Relaxed structures: amorphous SiO2/HfO2 with an oxide layer of 50% B and 50% W

Each slab has the added oxide between SiO2 below and HfO2 above. Learned potentials melted, quenched and relaxed it. DFT then relaxed only its middle, for up to 12 steps.

A slab (B4Hf24O114Si24W4), relaxed in r2SCAN:
170
Lattice="10.5 0 0 0 10.5 0 0 0 30" pbc="T T F"
O 9.89 1.242 5.317
O 2.17 0.05 5.358
O 4.675 0.869 5.383
O 7.197 1.579 5.56
O 4.207 8.718 5.719
O 5.341 3.475 5.838
Si 0.76 0.581 6.01
Si 3.661 10.243 5.988
Si 5.706 1.906 6.103
O 4.379 6.017 6.097
O 2.787 3.875 6.199
Si 8.631 1.666 6.31
Si 4.265 4.461 6.552
Si 4.683 7.5 6.71
O 0.191 9.733 6.717
O 1.183 1.843 6.935
O 8.65 3.185 6.899
O 0.354 4.46 6.868
O 6.298 7.531 6.971
Si 1.56 3.396 7.147
O 8.454 5.859 7.274
Si 9.352 4.511 7.503
O 8.646 0.603 7.553
O 3.704 10.429 7.613
O 5.608 1.663 7.72
Si 7.62 7.162 7.858
O 8.622 8.437 7.855
Si 9.533 9.768 7.86
O 3.813 7.754 8.066
O 4.452 4.374 8.176
Si 4.726 0.668 8.643
O 2.054 3.38 8.692
O 9.582 4.357 9.099
Si 3.594 3.405 9.241
O 7.037 6.788 9.31
O 10.312 9.807 9.31
O 3.901 1.819 9.443
Si 3.383 7.703 9.627
O 5.585 10.379 9.739
O 2.34 8.939 9.861
O 2.582 6.387 10.196
Si 0.763 8.984 10.339
O 0.246 7.432 10.405
O 4.769 7.768 10.45
Si 6.342 7.424 10.622
O 3.956 3.976 10.723
Si 9.534 4.368 10.669
O 0.557 4.796 10.99
Si 1.193 6.276 11.048
O 7.153 8.788 10.962
O 9.06 2.887 11.077
Si 6.402 10.196 11.158
O 7.463 0.876 11.447
O 8.555 5.445 11.36
O 6.404 3.274 11.506
Si 7.75 2.398 11.88
Si 4.836 3.331 11.911
O 6.453 6.404 11.857
O 0.753 9.509 11.864
B 7.536 5.686 12.254
O 4.347 1.866 12.367
O 5.464 10.06 12.466
O 1.277 6.479 12.679
O 1.973 3.96 13.038
O 2.971 10.24 13.068
Si 4.37 0.483 13.21
O 4.592 4.235 13.281
Si 1.398 9.949 13.279
O 8.095 2.7 13.428
O 7.56 5.232 13.523
Si 1.033 5.173 13.621
O 0.613 0.824 13.656
O 10.05 4.656 13.901
Si 8.534 4.099 14.162
W 3.209 3.983 14.5
O 1.282 8.944 14.563
O 4.812 0.765 14.779
O 2.763 2.315 14.804
B 0.288 1.033 14.955
O 1.99 5.312 15.008
O 9.911 2.008 15.309
O 8.195 8.199 15.319
O 8.162 3.941 15.698
B 1.155 9.42 15.879
O 0.732 0.246 15.986
O 8.238 0.461 15.967
O 4.332 3.77 16.036
B 8.997 1.57 16.265
W 4.418 1.866 16.282
W 7.989 9.235 16.664
O 1.375 8.745 17.004
O 3.174 1.315 17.307
O 5.86 1.776 17.265
O 10.092 5.128 17.28
O 8.898 2.225 17.432
O 6.364 8.91 17.355
W 8.628 4.202 17.508
O 7.341 5.434 17.614
O 9.278 8.892 17.811
Hf 0.701 8.61 18.919
O 7.437 0.142 19.129
O 7.402 3.534 19.081
O 1.97 3.665 19.102
O 2.003 6.954 19.052
O 0.046 0.178 19.222
O 4.893 3.64 19.206
O 9.887 3.679 19.203
O 4.808 7.09 19.177
O 4.876 0.133 19.267
O 10.024 6.969 19.269
O 7.26 7.202 19.351
Hf 6.164 1.808 19.502
Hf 0.732 2.02 19.475
Hf 0.846 5.369 19.531
Hf 6.13 5.45 19.456
Hf 6.154 8.893 19.485
O 2.333 9.094 20.235
Hf 8.831 0.062 20.645
O 2.349 1.694 20.584
Hf 3.488 3.639 20.619
Hf 3.413 7.14 20.575
Hf 3.57 0.068 20.752
Hf 8.618 3.617 20.814
Hf 8.691 7.179 20.752
O 7.535 5.331 20.934
O 2.329 5.362 20.945
O 7.593 1.834 20.98
O 7.563 8.981 21.007
O 10.137 1.954 21.138
O 4.824 5.376 21.129
O 10.082 8.852 21.072
O 4.859 1.901 21.157
O 10.1 5.298 21.198
O 4.792 8.829 21.167
O 3.69 0.119 22.828
O 8.94 0.116 22.822
O 3.699 3.612 22.827
O 8.95 3.606 22.823
O 3.692 7.121 22.831
O 8.944 7.116 22.824
O 0.968 0.117 23.022
O 6.218 0.115 23.023
O 0.977 3.614 23.015
O 6.227 3.614 23.015
O 0.97 7.116 23.022
O 6.219 7.117 23.025
Hf 5.106 1.866 23.31
Hf 10.356 1.865 23.307
Hf 5.11 5.363 23.312
Hf 10.361 5.361 23.306
Hf 5.103 8.867 23.316
Hf 10.355 8.867 23.308
Hf 2.439 0.117 24.412
Hf 7.691 0.114 24.408
Hf 2.443 3.614 24.41
Hf 7.694 3.611 24.406
Hf 2.441 7.116 24.413
Hf 7.694 7.114 24.409
O 1.292 1.869 24.837
O 3.734 1.866 24.785
O 6.544 1.867 24.836
O 8.984 1.861 24.781
O 1.297 5.363 24.835
O 3.738 5.365 24.78
O 6.55 5.362 24.836
O 8.989 5.36 24.774
O 1.292 8.866 24.835
O 3.732 8.871 24.788
O 6.544 8.865 24.838
O 8.985 8.866 24.779

A slab (B4Hf24O114Si24W4), relaxed in r2SCAN:
170
Lattice="10.5 0 0 0 10.5 0 0 0 30" pbc="T T F"
O 2.688 8.373 5.354
O 5.634 8.903 5.394
O 8.114 7.74 5.451
O 8.917 5.226 5.686
O 0.233 7.231 5.676
O 9.83 2.774 5.899
O 2.514 5.866 6.024
O 7.098 3.295 6.103
Si 9.237 6.753 6.114
Si 4.132 8.754 6.056
O 1.936 1.716 6.174
Si 1.753 7.309 6.201
Si 7.04 8.724 6.198
O 4.945 4.82 6.345
O 4.581 2.198 6.364
Si 8.638 3.799 6.4
O 7.721 10.191 6.417
Si 0.407 1.832 6.726
O 3.812 10.216 6.664
O 10.269 0.332 6.77
Si 5.612 3.394 6.768
Si 3.354 1.25 6.875
Si 3.883 5.871 6.919
O 4.424 7.41 6.944
Si 8.854 0.055 7.53
O 9.16 6.843 7.737
O 6.888 8.104 7.72
O 1.863 7.658 7.821
O 8.757 3.938 8.026
O 0.353 2.418 8.264
O 3.043 1.366 8.444
O 8.46 1.379 8.38
O 5.71 3.415 8.372
O 3.432 5.638 8.474
Si 8.254 7.881 8.591
O 9.001 9.326 8.574
Si 9.342 2.672 8.858
Si 2.546 6.866 9.099
Si 5.413 2.938 9.897
Si 2.908 1.335 10.036
O 1.321 6.332 9.956
O 7.968 7.263 10.033
O 3.568 7.851 9.966
O 6.271 1.577 10.195
O 3.893 2.58 10.418
O 9.314 2.995 10.442
O 1.401 1.362 10.615
O 3.382 10.414 10.609
O 5.898 4.259 10.688
Si 4.144 9.057 10.922
O 5.709 9.526 10.916
Si 6.45 0.433 11.351
B 0.492 0.736 11.425
O 0.049 9.933 11.408
O 8.009 0.052 11.549
O 9.867 6.081 11.506
Si 0.951 6.288 11.526
Si 8.439 6.833 11.52
Si 9.431 2.808 12.066
Si 5.966 4.981 12.118
O 2.159 5.371 12.197
O 7.322 5.869 12.18
O 10.334 1.505 12.341
O 1.494 7.63 12.3
Si 9.169 9.71 12.317
O 4.717 5.997 12.388
O 8.672 8.173 12.366
O 3.878 8.516 12.451
O 5.884 1.127 12.72
O 7.983 2.617 12.72
O 10.184 3.968 12.875
W 3.161 6.852 12.916
O 5.794 3.84 13.23
Si 6.558 2.421 13.474
O 9.361 10.045 13.898
Si 10.437 4.277 14.451
O 0.789 5.607 14.597
O 3.089 6.83 14.644
O 6.572 2.267 15.053
O 8.906 4.439 15.114
O 0.671 3.055 15.215
O 0.059 8.095 15.194
W 9.429 9.402 15.688
O 7.654 10.011 15.816
O 4.649 10.283 15.86
Hf 1.355 6.786 16.141
B 8.736 5.094 16.303
O 10.468 0.032 16.507
O 2.484 8.54 16.557
O 9.695 5.987 16.66
O 2.306 1.047 16.777
O 9.055 2.172 16.805
Hf 7.234 2.708 16.827
Hf 0.518 2.099 16.886
W 3.337 10.078 16.946
B 6.819 10.075 16.927
O 7.691 4.773 17.137
O 2.097 5.105 17.098
O 8.975 8.216 17.199
O 6.439 8.94 17.517
O 6.724 0.818 17.577
B 9.694 6.983 17.711
O 0.55 7.189 18.039
O 0.788 3.31 18.461
O 3.94 10.108 18.636
O 6.274 3.133 18.701
O 3.468 3.388 18.83
W 2.341 4.764 18.852
O 8.938 6.571 18.901
O 3.381 6.266 18.967
Hf 7.648 8.394 19.021
O 8.91 10.165 19.043
O 8.651 3.018 19.25
Hf 7.526 4.851 19.415
O 6.412 6.789 19.424
Hf 7.52 1.189 19.552
O 6.561 9.75 20.031
O 0.746 1.285 20.162
O 0.983 5.034 20.183
Hf 10.287 3.019 20.375
Hf 4.799 3.072 20.447
Hf 4.731 6.469 20.504
Hf 10.324 6.816 20.518
O 0.878 8.452 20.53
Hf 10.274 10.117 20.542
Hf 4.695 10.227 20.545
O 6.039 4.719 20.725
O 6.026 1.489 20.771
O 8.915 4.939 20.93
O 8.817 8.253 20.926
O 3.584 1.398 20.983
O 3.532 4.777 20.978
O 4.004 8.329 20.956
O 8.889 1.316 21.06
O 4.808 3.106 22.619
O 10.06 3.098 22.622
O 4.815 6.598 22.619
O 10.063 6.601 22.619
O 4.813 10.096 22.622
O 10.062 10.098 22.621
O 2.283 3.099 22.817
O 7.534 3.1 22.816
O 2.289 6.601 22.811
O 7.538 6.601 22.818
O 2.287 10.1 22.817
O 7.537 10.099 22.813
Hf 8.651 1.35 23.105
Hf 3.399 1.35 23.106
Hf 8.65 4.85 23.105
Hf 3.402 4.851 23.103
Hf 8.655 8.35 23.106
Hf 3.406 8.351 23.105
Hf 0.814 3.098 24.205
Hf 6.063 3.1 24.203
Hf 0.82 6.599 24.201
Hf 6.068 6.599 24.205
Hf 0.818 10.097 24.205
Hf 6.07 10.098 24.203
O 1.963 1.348 24.632
O 7.213 1.348 24.628
O 4.774 1.355 24.574
O 10.023 1.35 24.578
O 7.213 4.848 24.63
O 1.964 4.85 24.626
O 4.771 4.853 24.58
O 10.023 4.853 24.576
O 1.97 8.348 24.628
O 4.779 8.349 24.579
O 7.22 8.351 24.631
O 10.029 8.351 24.579

A slab (B4Hf24O114Si24W4), relaxed in r2SCAN:
170
Lattice="10.5 0 0 0 10.5 0 0 0 30" pbc="T T F"
O 8.064 9.692 5.319
O 6.904 7.275 5.56
O 8.141 2.042 5.76
O 1.685 6.778 5.83
O 9.667 7.594 5.834
O 1.143 9.414 5.824
O 4.306 6.373 5.956
Si 8.178 8.204 6.024
O 1.596 1.596 6.138
O 2.412 4.269 6.198
Si 8.206 0.493 6.314
Si 0.683 7.931 6.358
O 10.346 3.455 6.512
Si 2.838 5.842 6.484
Si 5.647 7.048 6.612
Si 0.858 0.258 6.706
O 9.749 0.4 6.828
Si 1.409 3.101 6.771
Si 8.802 3.103 6.837
O 8.108 4.556 7.012
O 5.395 8.51 7.342
O 6.993 0.261 7.408
O 7.948 8.412 7.645
O 6.148 6.028 7.76
O 0.767 7.976 7.988
O 2.857 6.079 8.077
Si 6.639 9.309 8.077
O 8.52 2.298 8.233
O 1.36 10.481 8.228
Si 7.375 5.182 8.329
O 1.627 2.932 8.358
Si 0.899 9.18 9.079
O 8.186 6.332 9.232
O 6.852 3.969 9.263
Si 7.826 2.722 9.628
Si 3.385 5.774 9.587
O 6.362 9.568 9.64
O 3.43 4.164 9.803
O 9.976 8.619 9.791
Si 2.209 3.098 9.855
O 10.332 5.702 10.141
O 4.782 6.443 10.143
Si 9.382 7.062 10.138
O 2.067 9.02 10.178
O 6.977 1.558 10.325
O 2.741 1.689 10.447
O 9.033 3.271 10.522
O 2.274 6.403 10.551
Si 6.326 0.171 10.843
O 1.078 3.571 10.904
Si 10.161 4.335 10.976
O 4.782 0.373 11.316
Si 2.206 7.833 11.307
Si 4.93 7.024 11.673
O 9.086 7.356 11.696
Si 3.392 1.026 11.751
O 6.298 7.769 12.019
O 3.677 8.001 11.99
O 7.134 10.179 12.138
O 0.986 7.794 12.278
O 9.677 4.631 12.491
O 2.404 0.125 12.643
O 4.828 5.733 12.687
O 3.761 2.31 12.805
Si 9.941 8.122 12.952
Si 7.029 8.824 13.04
O 10.402 9.75 13.166
O 7.074 5.253 13.399
B 5.756 5.159 13.48
O 8.418 8.438 13.683
Si 1.244 10.34 13.783
W 8.776 4.524 14.097
O 10.385 7.136 14.267
O 6.021 9.058 14.303
O 8.271 2.933 14.374
O 0.97 1.27 14.528
W 4.038 2.909 14.491
O 5.176 4.314 14.49
O 10.301 4.653 15.026
O 1.838 9.376 14.961
O 4.862 1.697 15.328
O 2.448 3.197 15.36
B 5.484 8.508 15.401
O 4.139 8.347 15.463
O 8.253 5.923 15.566
Si 1.378 1.971 15.919
W 9.907 6.56 15.951
O 1.764 6.908 16.197
W 2.513 8.435 16.445
O 6.226 8.144 16.536
O 2.579 1.053 16.625
O 9.66 8.128 16.804
O 0.237 2.263 16.965
O 5.464 5.89 17.174
O 10.454 5.546 17.328
B 5.962 7.112 17.388
O 1.397 9.278 17.634
B 2.673 0.783 17.927
O 3.72 8.188 17.986
O 3.886 0.415 18.541
O 1.683 1.025 18.824
O 6.192 7.381 18.802
Hf 10.145 8.745 18.771
O 9.446 0.207 18.893
O 3.934 3.594 18.932
O 9.125 3.779 18.943
O 8.93 7.059 18.935
O 6.38 0.278 19.046
Hf 10.348 2.129 18.996
O 6.435 3.581 18.97
O 1.15 3.81 19.109
Hf 5.183 5.201 19.052
O 0.991 7.204 19.142
Hf 5.086 9.153 19.176
Hf 10.305 5.449 19.341
Hf 5.187 1.998 19.415
O 3.593 5.782 20.172
Hf 7.926 0.197 20.449
Hf 7.82 3.714 20.506
Hf 2.501 3.768 20.475
Hf 7.69 7.213 20.487
Hf 2.357 7.354 20.518
Hf 2.415 0.3 20.594
O 8.897 1.964 20.63
O 8.877 8.914 20.564
O 3.652 9.062 20.553
O 3.7 1.919 20.784
O 6.306 5.497 20.799
O 8.864 5.478 20.866
O 6.327 8.929 20.897
O 1.117 9.164 20.862
O 1.097 1.998 20.968
O 6.386 2.025 21.006
O 1.19 5.513 21.013
O 2.252 0.263 22.609
O 7.502 0.27 22.616
O 2.252 3.77 22.61
O 7.508 3.767 22.618
O 2.257 7.266 22.61
O 7.508 7.26 22.614
O 4.976 0.269 22.812
O 10.222 0.266 22.801
O 4.978 3.766 22.803
O 10.228 3.77 22.814
O 4.98 7.266 22.811
O 10.229 7.27 22.806
Hf 0.838 2.016 23.09
Hf 6.093 2.018 23.101
Hf 0.843 5.52 23.095
Hf 6.095 5.515 23.098
Hf 0.842 9.02 23.091
Hf 6.09 9.018 23.098
Hf 3.502 0.266 24.196
Hf 8.756 0.266 24.198
Hf 3.505 3.766 24.194
Hf 8.756 3.767 24.204
Hf 3.504 7.265 24.197
Hf 8.758 7.266 24.199
O 2.205 2.016 24.562
O 4.647 2.021 24.622
O 7.458 2.021 24.577
O 9.9 2.012 24.618
O 2.207 5.521 24.572
O 4.649 5.512 24.617
O 7.459 5.516 24.576
O 9.902 5.521 24.623
O 2.209 9.018 24.566
O 4.65 9.016 24.622
O 7.461 9.016 24.568
O 9.903 9.019 24.619

A slab (B4Hf24O114Si24W4), relaxed in r2SCAN:
170
Lattice="10.5 0 0 0 10.5 0 0 0 30" pbc="T T F"
O 3.106 8.949 5.369
O 0.48 10.253 5.398
O 5.95 8.423 5.52
O 4.925 0.256 5.849
Si 4.584 9.181 6.047
O 8.492 9.428 5.957
O 8.967 1.576 6.098
Si 1.683 9.349 6.092
O 7.892 6.78 6.195
Si 9.61 0.079 6.276
Si 7.364 8.308 6.364
O 0.907 7.991 6.485
O 6.48 2.259 6.612
O 8.209 4.13 6.788
O 10.202 5.732 6.908
Si 8.014 2.541 7.02
Si 5.309 1.259 7.053
Si 8.597 5.654 7.139
O 3.987 2.076 7.422
O 2.145 10.183 7.404
Si 0.682 6.831 7.564
O 4.511 8.769 7.641
O 10.131 0.107 7.834
O 2.105 6.207 7.935
O 7.072 8.589 7.947
O 5.833 0.377 8.316
Si 1.116 0.447 8.397
O 1.533 2.036 8.382
O 8.243 2.182 8.592
Si 3.064 2.583 8.62
Si 5.747 9.278 8.586
O 3.358 4.165 8.688
O 8.265 6.064 8.689
O 0.012 7.313 8.968
Si 2.675 5.5 9.255
O 10.112 3.764 9.6
Si 9.149 6.877 9.742
O 1.38 10.212 9.771
Si 8.978 2.785 9.951
O 3.544 1.9 10.056
O 8.334 8.184 10.212
O 5.73 8.908 10.154
O 1.5 5.091 10.261
O 3.561 6.498 10.259
O 9.439 1.49 10.934
Si 7.102 8.769 11.022
O 8.072 3.615 11.138
O 9.306 6.102 11.133
Si 1.382 9.785 11.29
O 7.601 10.239 11.432
O 2.074 8.358 11.547
Si 3.015 1.862 11.561
Si 3.019 7.05 11.716
Si 9.085 0.238 11.84
Si 1.447 4.6 11.778
O 10.343 9.691 11.762
Si 9.037 4.696 11.868
O 2.227 0.51 12.009
O 2.245 3.199 11.961
O 0.022 4.282 12.438
O 6.751 7.899 12.351
O 2.249 5.846 12.522
O 4.285 1.946 12.682
O 4.195 7.565 12.722
O 8.322 5.038 13.341
Si 5.585 7.849 13.448
O 8.922 0.23 13.499
O 9.791 6.744 14.189
B 9.195 9.604 14.216
B 8.96 5.645 14.352
O 5.649 9.201 14.42
W 3.921 2.097 14.473
O 5.886 6.698 14.584
O 10.482 9.238 14.565
O 2.942 0.666 14.807
O 8.222 8.836 14.806
O 2.912 3.464 14.887
O 5.381 2.072 15.487
O 10.369 1.379 15.568
O 1.299 5.783 15.607
W 0.478 7.354 15.553
Si 6.831 9.207 15.551
O 8.795 5.224 15.67
O 1.913 8.46 15.729
Hf 1.236 10.465 15.76
O 3.808 6.006 16.192
O 7.2 0.025 16.412
O 6.249 4.694 16.39
W 5.518 6.301 16.404
O 6.46 8.094 16.734
Hf 8.955 1.013 16.876
O 8.008 2.918 16.947
Hf 2.348 4.557 16.902
O 0.035 3.838 17.049
Si 8.904 4.316 16.968
O 10.191 7.505 17.111
O 3.899 3.422 17.304
O 10.478 10.083 17.288
O 2.492 0.592 17.4
Hf 5.745 2.908 17.446
B 0.318 2.968 18.095
O 4.595 9.447 18.202
O 5.421 6.26 18.258
O 8.702 5.106 18.361
O 2.184 5.772 18.402
O 5.912 1.164 18.55
O 9.92 2.037 18.476
O 1.567 3.133 18.59
O 8.51 10.468 18.701
W 3.168 10.289 18.848
Hf 6.724 9.363 18.907
Hf 10.093 8.978 18.954
O 1.853 9.11 19.033
O 8.263 7.939 19.263
O 5.519 3.635 19.398
O 3.337 1.381 19.941
O 0.117 7.331 20.018
Hf 5.25 5.608 20.099
Hf 8.919 6.079 20.071
O 5.745 7.999 20.115
Hf 1.786 6.29 20.222
Hf 9.114 1.249 20.33
Hf 5.829 1.805 20.428
O 3.662 7.152 20.504
B 4.461 8.269 20.478
O 7.581 2.491 20.605
Hf 1.991 2.788 20.555
O 10.287 10.058 20.645
O 3.336 4.566 20.743
O 0.248 4.945 20.704
O 7.13 5.355 20.737
O 3.917 9.535 20.683
O 6.923 10.386 20.674
O 0.203 2.29 20.88
O 1.862 0.907 22.373
O 5.363 0.906 22.376
O 8.863 0.908 22.376
O 1.864 6.159 22.382
O 5.363 6.154 22.379
O 8.867 6.159 22.379
O 1.867 3.631 22.571
O 5.365 3.628 22.573
O 8.866 3.631 22.576
O 1.866 8.88 22.574
O 5.366 8.878 22.571
O 8.865 8.88 22.573
Hf 0.116 4.746 22.864
Hf 3.616 4.745 22.861
Hf 7.116 4.743 22.861
Hf 0.115 9.994 22.857
Hf 3.617 9.992 22.856
Hf 7.117 9.994 22.86
Hf 1.866 2.156 23.959
Hf 5.365 2.156 23.962
Hf 8.866 2.156 23.962
Hf 1.865 7.408 23.967
Hf 5.365 7.407 23.963
Hf 8.865 7.408 23.963
O 0.115 0.861 24.329
O 3.615 0.861 24.327
O 7.116 0.86 24.334
O 0.114 6.113 24.337
O 3.617 6.111 24.335
O 7.116 6.111 24.332
O 0.118 3.301 24.386
O 3.615 3.302 24.387
O 7.114 3.302 24.388
O 0.115 8.555 24.386
O 3.616 8.553 24.387
O 7.114 8.553 24.387

A slab (B4Hf24O114Si24W4), relaxed in r2SCAN:
170
Lattice="10.5 0 0 0 10.5 0 0 0 30" pbc="T T F"
O 5.563 3.87 5.306
O 8.309 4.967 5.32
O 2.836 3.386 5.54
O 0.028 6.51 5.579
O 0.514 9.245 5.695
O 0.252 3.848 5.803
O 1.137 1.319 5.998
Si 7.028 4.199 6.008
Si 9.777 5.136 6.042
O 6.629 0.207 6.2
O 9.182 0.542 6.219
O 7.637 2.713 6.216
Si 4.324 3.213 6.182
O 4.456 1.588 6.311
Si 1.472 2.885 6.276
Si 0.607 7.782 6.41
O 4.326 9.26 6.359
Si 0.201 0.11 6.53
Si 7.81 1.194 6.716
O 2.194 7.564 6.728
Si 5.103 0.162 6.752
O 6.644 5.121 7.303
Si 3.623 8.075 7.298
O 4.559 6.758 7.512
O 4.365 4.037 7.604
O 9.522 5.233 7.629
O 10.154 7.907 7.733
O 1.792 2.909 7.868
Si 5.218 5.362 8.071
O 0.399 10.289 8.152
O 7.838 1.337 8.317
O 5.194 0.178 8.36
O 3.38 8.829 8.724
Si 10.381 8.952 8.965
Si 9.497 4.553 9.082
O 8.059 3.858 9.175
O 0.139 3.4 9.402
Si 1.843 3.551 9.363
Si 4.231 9.938 9.527
Si 7.653 2.357 9.611
O 5.221 5.088 9.65
O 8.925 9.222 9.591
O 3.342 3.064 9.928
O 6.06 2.534 10.061
O 0.881 8.373 10.057
O 1.814 4.979 10.211
O 9.763 5.674 10.238
Si 4.848 3.626 10.338
O 3.125 0.289 10.376
O 5.107 9.139 10.63
O 8.729 2.079 10.827
O 7.251 7.713 11.059
Si 8.349 8.919 11.055
Si 0.529 5.286 11.215
O 0.843 1.387 11.261
O 7.557 10.26 11.527
Si 2.122 0.431 11.664
Si 5.782 8.092 11.661
Si 0.663 8.241 11.662
Si 10.063 2.319 11.761
O 4.865 4.076 11.908
O 4.846 6.804 11.928
O 0.071 3.891 11.995
O 0.896 6.663 12.044
O 9.614 8.598 12.027
O 1.632 9.44 12.217
O 2.911 1.193 12.855
Si 6.761 10.36 12.941
O 5.516 0.876 12.989
O 6.104 8.857 13.09
O 9.638 1.721 13.212
W 4.408 5.412 13.161
O 2.794 4.931 13.359
Si 4.135 0.904 13.878
O 7.873 0.266 14.033
B 8.908 1.153 14.2
O 5.539 4.784 14.424
O 4.092 6.986 14.402
O 3.805 9.897 14.455
O 4.335 1.873 15.118
O 7.819 6.739 15.198
O 9.176 1.489 15.51
W 4.126 8.416 15.514
O 8.338 3.963 15.752
Hf 6.734 5.087 16.016
B 8.019 7.678 16.029
O 5.681 8.467 16.249
W 8.049 2.366 16.722
O 6.817 1.003 16.763
O 3.014 8.183 16.841
Hf 4.893 1.694 17.048
O 6.369 3.365 17.018
O 8.171 8.508 16.959
O 4.436 5.614 17.079
O 3.97 0.035 17.418
O 3.624 3.391 17.483
O 0.306 7.867 17.535
B 3.489 4.766 17.651
O 6.67 6.278 17.652
O 8.891 2.433 18.242
B 5.315 6.038 18.197
Hf 7.057 8.085 18.731
O 2.722 5.077 18.771
Hf 3.665 9.127 18.844
O 4.987 7.3 18.865
O 9.724 10.043 18.892
O 1.741 10.034 19.025
W 0.328 8.489 19.105
O 5.838 9.648 19.117
O 5.136 1.878 19.25
O 8.982 4.919 19.203
O 5.353 4.972 19.192
O 2.2 7.74 19.359
O 8.959 7.855 19.483
Hf 3.88 3.376 19.602
O 2.409 2.343 20.177
Hf 9.003 3.274 20.321
O 7.598 1.63 20.499
O 7.04 7.035 20.539
Hf 5.835 0.483 20.623
Hf 2.146 6.119 20.627
O 0.342 7.021 20.576
Hf 9.044 0.143 20.661
Hf 1.716 0.634 20.708
O 10.361 1.689 20.66
Hf 8.963 6.128 20.71
O 3.783 10.201 20.765
Hf 5.336 6.109 20.872
O 0.007 4.459 21.225
O 3.786 4.542 21.232
O 3.727 7.144 21.228
O 0.284 9.631 21.232
O 7.299 9.677 21.221
O 7.519 4.421 21.266
O 2.013 0.417 22.832
O 5.518 0.415 22.831
O 9.017 0.418 22.832
O 2.022 5.667 22.845
O 5.521 5.666 22.845
O 9.024 5.672 22.851
O 2.017 3.14 23.036
O 5.52 3.14 23.033
O 9.02 3.144 23.04
O 2.022 8.387 23.029
O 5.52 8.385 23.029
O 9.021 8.39 23.037
Hf 0.27 4.258 23.332
Hf 3.77 4.255 23.325
Hf 7.27 4.258 23.33
Hf 0.272 9.506 23.313
Hf 3.771 9.504 23.311
Hf 7.269 9.503 23.315
Hf 2.017 1.665 24.419
Hf 5.518 1.665 24.418
Hf 9.017 1.665 24.421
Hf 2.023 6.921 24.427
Hf 5.521 6.919 24.428
Hf 9.023 6.922 24.433
O 0.265 0.371 24.788
O 3.768 0.372 24.783
O 7.267 0.371 24.788
O 3.768 2.813 24.849
O 0.278 5.625 24.808
O 3.773 5.624 24.8
O 7.271 5.624 24.805
O 0.275 8.068 24.847
O 3.771 8.069 24.848
O 7.269 8.067 24.849
O 0.268 2.812 24.854
O 7.267 2.813 24.852
